Ge2CdBr6 (P-31m)

Ge2CdBr6 was built from Pb2CdI6 (P-31m; itself a constructed crystal) by replacing I by Br, then replacing Pb by Ge.

r2SCAN+rVV10: meta-GGA DFT (VASP), gave the structure
HSE06: hybrid DFT (VASP), at the r2SCAN+rVV10 geometry
rev-vdW-DF2: plane-wave DFT (VASP), relaxed for itself

Computing times, on virtual CPUs of a shared AMD EPYC server
Method | k-points | One run
r2SCAN+rVV10 (VASP) | 4×4×4 | 2.6 min on 2 CPUs
rev-vdW-DF2 (VASP) | 4×4×4 | 2.5 min on 2 CPUs
mBEEF (VASP) | 4×4×4 | 5.2 min on 1 CPU
revTPSS (VASP) | 4×4×4 | 31 min on 1 CPU
HSEsol (VASP) | 2×2×2 | 1.9 min on 4 CPUs
HSE06 (VASP) | 3×3×3 | 3.6 min on 16 CPUs
One run is the wall time to compute the 9-atom cell from scratch, at fixed geometry with those k-points, plus any analysis of its bands, orbitals and charges, which differs between methods. Semilocal runs correct the energies, forces and stresses of HSE06 (VASP) for a coarse k-mesh, and a single run's time leaves them out.

The formation energy's elemental references include the Br2 molecule. The HSE06 k-mesh is coarse, which can put its gap about 0.05 eV off.

Band gap (eV): r2SCAN+rVV10 gives 2.79, HSE06 gives 3.33, rev-vdW-DF2 gives 2.46
Formation energy (eV/atom): r2SCAN+rVV10 gives −0.912, rev-vdW-DF2 gives −0.903
Volume per atom (Å³): r2SCAN+rVV10 gives 29.12, rev-vdW-DF2 gives 29.41
Harmonic-mean electron mass (m_e): r2SCAN+rVV10 gives 0.440
Harmonic-mean hole mass (m_e): r2SCAN+rVV10 gives 1.28

In r2SCAN+rVV10 the gap is direct; the valence edge is mainly Br p and Ge s; the conduction edge is mainly Ge p. Local-orbital LDA in the program SIESTA disagrees on the volume per atom, giving 26.31 Å³.

At 0 K, local-orbital LDA in the program SIESTA finds no imaginary vibration at the zone centre.

The crystal is trigonal (P-31m). Its primitive cell in POSCAR format:
Ge2CdBr6
1.0
3.4607 5.994 0
3.4607 -5.994 0
0 0 -6.3178
Cd Br Ge
1 6 2
Direct
0 0 0
0.3308 0 0.2529
0.6692 0 0.7471
0 0.3308 0.2529
0 0.6692 0.7471
0.6692 0.6692 0.2529
0.3308 0.3308 0.7471
0.3333 0.6667 0
0.6667 0.3333 0